Relaxed structures: Fm-3m LiBr(110) on P2/c GdTaO4(001)

4 cells of LiBr(110) on 3 of GdTaO4(001), with [001] along [010]; the film is strained by +0.4% and +0.2% in the plane and +0.0% along its normal. The learned potential PET-MAD placed the film on the substrate, for up to three pairs of terminations. DFT then relaxed up to 6 Å on each side of the interface, with the rest of the substrate held and the rest of the film rigid, and the same atoms of each slab alone.

The interface (40 Br, 21 Gd, 40 Li, 84 O and 21 Ta atoms), relaxed in r2SCAN+rVV10:
206
Lattice="0 5.4617 0 -15.4229 0 0 0 0 50.4" pbc="T T F"
O -15.173 2.74 6.646
O -10.032 2.74 6.646
O -4.891 2.74 6.646
O -12.047 5.14 6.829
O -6.906 5.14 6.829
O -1.765 5.14 6.829
Gd -13.541 1.294 7.745
Gd -8.4 1.294 7.745
Gd -3.26 1.294 7.745
Ta -10.941 3.945 7.693
Ta -5.8 3.945 7.693
Ta -0.659 3.945 7.693
O -14.756 5.08 8.442
O -9.615 5.08 8.442
O -4.474 5.08 8.442
O -12.261 2.975 8.783
O -7.12 2.975 8.783
O -1.979 2.975 8.783
O -14.933 2.45 9.249
O -9.792 2.45 9.249
O -4.651 2.45 9.249
O -12.327 0.409 9.513
O -7.186 0.409 9.513
O -2.045 0.409 9.513
Ta -11.141 1.624 10.337
Ta -6 1.624 10.337
Ta -0.859 1.624 10.337
Gd -13.729 4.163 10.328
Gd -8.588 4.163 10.328
Gd -3.448 4.163 10.328
O -15.132 0.396 11.136
O -9.991 0.396 11.136
O -4.85 0.396 11.136
O -12.494 2.407 11.552
O -7.353 2.407 11.552
O -2.212 2.407 11.552
O -15.253 3.023 11.756
O -10.112 3.023 11.756
O -4.971 3.023 11.756
O -12.641 5.005 12.178
O -7.5 5.005 12.178
O -2.359 5.005 12.178
Gd -14.03 1.283 12.961
Gd -8.889 1.283 12.961
Gd -3.748 1.283 12.961
Ta -11.46 3.785 12.961
Ta -6.319 3.785 12.961
Ta -1.178 3.785 12.961
O -15.419 5.005 13.743
O -10.278 5.005 13.743
O -5.137 5.005 13.743
O -12.794 3.068 14.238
O -7.653 3.068 14.238
O -2.512 3.068 14.238
O -10.435 2.394 14.328
O -5.294 2.394 14.328
O -0.153 2.394 14.328
O -12.951 0.457 14.823
O -7.81 0.457 14.823
O -2.669 0.457 14.823
Ta -11.769 1.676 15.605
Ta -6.628 1.676 15.605
Ta -1.487 1.676 15.605
Gd -14.34 4.179 15.605
Gd -9.199 4.179 15.605
Gd -4.058 4.179 15.605
O -10.588 0.457 16.388
O -5.447 0.457 16.388
O -0.306 0.457 16.388
O -13.103 2.394 16.883
O -7.962 2.394 16.883
O -2.821 2.394 16.883
O -10.745 3.068 16.973
O -5.604 3.068 16.973
O -0.463 3.068 16.973
O -13.26 5.005 17.468
O -8.119 5.005 17.468
O -2.978 5.005 17.468
Gd -14.649 1.283 18.25
Gd -9.508 1.283 18.25
Gd -4.367 1.283 18.25
Ta -12.079 3.785 18.25
Ta -6.938 3.785 18.25
Ta -1.797 3.785 18.25
O -10.897 5.005 19.033
O -5.756 5.005 19.033
O -0.615 5.005 19.033
O -13.414 3.038 19.476
O -8.273 3.044 19.491
O -3.132 3.044 19.483
O -11.044 2.4 19.667
O -5.904 2.412 19.67
O -0.763 2.394 19.657
O -13.539 0.422 20.081
O -8.386 0.43 20.101
O -3.262 0.418 20.105
Ta -12.388 1.638 20.893
Ta -7.233 1.647 20.914
Ta -2.111 1.644 20.897
Gd -14.952 4.168 20.874
Gd -9.804 4.156 20.891
Gd -4.68 4.169 20.926
O -11.248 0.382 21.716
O -6.026 0.46 21.719
O -0.991 0.39 21.755
O -13.716 2.476 22.02
O -3.432 2.468 22.033
O -8.577 2.453 22.071
O -11.28 2.955 22.409
O -6.18 3.009 22.437
O -0.946 2.988 22.365
O -13.912 5.133 22.722
O -8.729 5.109 22.716
O -3.638 5.057 22.833
Ta -12.625 3.958 23.446
Gd -4.828 1.333 23.541
Ta -2.199 4 23.471
Gd -15.126 1.298 23.584
Gd -10.043 1.257 23.561
Ta -7.59 3.872 23.558
O -11.527 5.097 24.335
O -1.064 5.107 24.367
O -6.518 5.157 24.36
O -2.849 2.752 24.643
O -13.543 2.892 24.643
O -8.897 3.041 24.612
Br -6.149 2.447 25.816
Li -5.974 4.928 26.095
Br -3.568 0.147 26.34
Br -14.121 0.42 26.428
Li -9.46 3.36 26.377
Br -9.669 0.591 26.546
Li -3.027 2.92 26.494
Li -13.897 3.199 26.477
Li -11.974 0.508 28.046
Br -0.612 3.14 28.163
Br -11.997 3.242 28.25
Li -0.354 0.408 28.404
Br -8.173 3.381 28.595
Li -8.327 0.741 28.719
Br -4.3 3.128 28.734
Li -4.219 0.491 28.776
Li -13.912 3.203 30.243
Br -13.953 0.48 30.284
Li -2.321 3.192 30.348
Li -10.145 3.304 30.326
Br -2.287 0.45 30.368
Br -6.272 0.507 30.356
Br -10.186 0.555 30.392
Li -6.261 3.241 30.41
Li -12.029 0.5 32.297
Li -8.173 0.5 32.297
Li -4.318 0.5 32.297
Li -0.462 0.5 32.297
Br -12.029 3.231 32.297
Br -8.173 3.231 32.297
Br -4.318 3.231 32.297
Br -0.462 3.231 32.297
Br -13.957 0.5 34.221
Br -10.101 0.5 34.221
Br -6.246 0.5 34.221
Br -2.39 0.5 34.221
Li -13.957 3.231 34.221
Li -10.101 3.231 34.221
Li -6.246 3.231 34.221
Li -2.39 3.231 34.221
Li -12.029 0.5 36.145
Li -8.173 0.5 36.145
Li -4.318 0.5 36.145
Li -0.462 0.5 36.145
Br -12.029 3.231 36.145
Br -8.173 3.231 36.145
Br -4.318 3.231 36.145
Br -0.462 3.231 36.145
Br -13.957 0.5 38.068
Br -10.101 0.5 38.068
Br -6.246 0.5 38.068
Br -2.39 0.5 38.068
Li -13.957 3.231 38.068
Li -10.101 3.231 38.068
Li -6.246 3.231 38.068
Li -2.39 3.231 38.068
Li -12.028 0.503 39.888
Li -8.173 0.503 39.888
Li -4.317 0.503 39.888
Li -0.461 0.503 39.888
Br -12.03 3.227 39.973
Br -8.174 3.227 39.973
Br -4.319 3.227 39.973
Br -0.463 3.227 39.973
Br -13.954 0.503 41.857
Br -10.098 0.503 41.857
Br -6.242 0.503 41.857
Br -2.386 0.503 41.857
Li -13.945 3.238 42.082
Li -10.09 3.238 42.082
Li -6.234 3.238 42.082
Li -2.378 3.238 42.082
Li -12.026 0.501 43.477
Li -8.17 0.501 43.477
Li -4.314 0.501 43.477
Li -0.459 0.501 43.477
Br -12.02 3.225 43.848
Br -8.165 3.225 43.848
Br -4.309 3.225 43.848
Br -0.453 3.225 43.848

The strained slab of Fm-3m LiBr(110) alone (40 Br and 40 Li atoms), relaxed in r2SCAN+rVV10:
80
Lattice="0 5.4617 0 -15.4229 0 0 0 0 33.6" pbc="T T F"
Br -8.087 3.224 7.218
Li -8.094 0.556 7.587
Br -14.074 0.494 9.072
Br -10.097 0.491 9.081
Br -6.142 0.5 9.133
Li -9.826 3.244 9.153
Li -6.382 3.242 9.245
Li -14.029 3.242 9.442
Li -12.11 0.495 10.833
Br -11.981 3.225 10.941
Li -8.229 0.504 10.991
Br -4.35 3.23 10.981
Br -0.483 3.227 11.049
Li -0.253 0.501 11.1
Br -8.173 3.227 11.101
Li -4.491 0.532 11.176
Br -2.396 0.498 12.844
Li -2.439 3.236 12.824
Br -10.114 0.498 12.916
Li -14.007 3.235 12.923
Li -6.176 3.241 12.922
Br -13.919 0.497 12.952
Br -6.271 0.498 12.982
Li -10.119 3.236 12.971
Li -12.036 0.5 14.831
Li -8.18 0.5 14.831
Li -4.324 0.5 14.831
Li -0.469 0.5 14.831
Br -12.036 3.231 14.831
Br -8.18 3.231 14.831
Br -4.324 3.231 14.831
Br -0.469 3.231 14.831
Br -13.963 0.5 16.755
Br -10.108 0.5 16.755
Br -6.252 0.5 16.755
Br -2.396 0.5 16.755
Li -13.963 3.231 16.755
Li -10.108 3.231 16.755
Li -6.252 3.231 16.755
Li -2.396 3.231 16.755
Li -12.036 0.5 18.678
Li -8.18 0.5 18.678
Li -4.324 0.5 18.678
Li -0.469 0.5 18.678
Br -12.036 3.231 18.678
Br -8.18 3.231 18.678
Br -4.324 3.231 18.678
Br -0.469 3.231 18.678
Br -13.963 0.5 20.602
Br -10.108 0.5 20.602
Br -6.252 0.5 20.602
Br -2.396 0.5 20.602
Li -13.963 3.231 20.602
Li -10.108 3.231 20.602
Li -6.252 3.231 20.602
Li -2.396 3.231 20.602
Li -12.035 0.503 22.422
Li -8.179 0.503 22.422
Li -4.323 0.503 22.422
Li -0.468 0.503 22.422
Br -12.037 3.226 22.507
Br -8.181 3.226 22.507
Br -4.325 3.226 22.507
Br -0.469 3.226 22.507
Br -13.96 0.502 24.391
Br -10.104 0.502 24.391
Br -6.249 0.502 24.391
Br -2.393 0.502 24.391
Li -13.952 3.237 24.616
Li -10.096 3.237 24.616
Li -6.241 3.237 24.616
Li -2.385 3.237 24.616
Li -12.032 0.501 26.011
Li -8.177 0.501 26.011
Li -4.321 0.501 26.011
Li -0.465 0.501 26.011
Br -12.027 3.225 26.382
Br -8.171 3.225 26.382
Br -4.315 3.225 26.382
Br -0.46 3.225 26.382
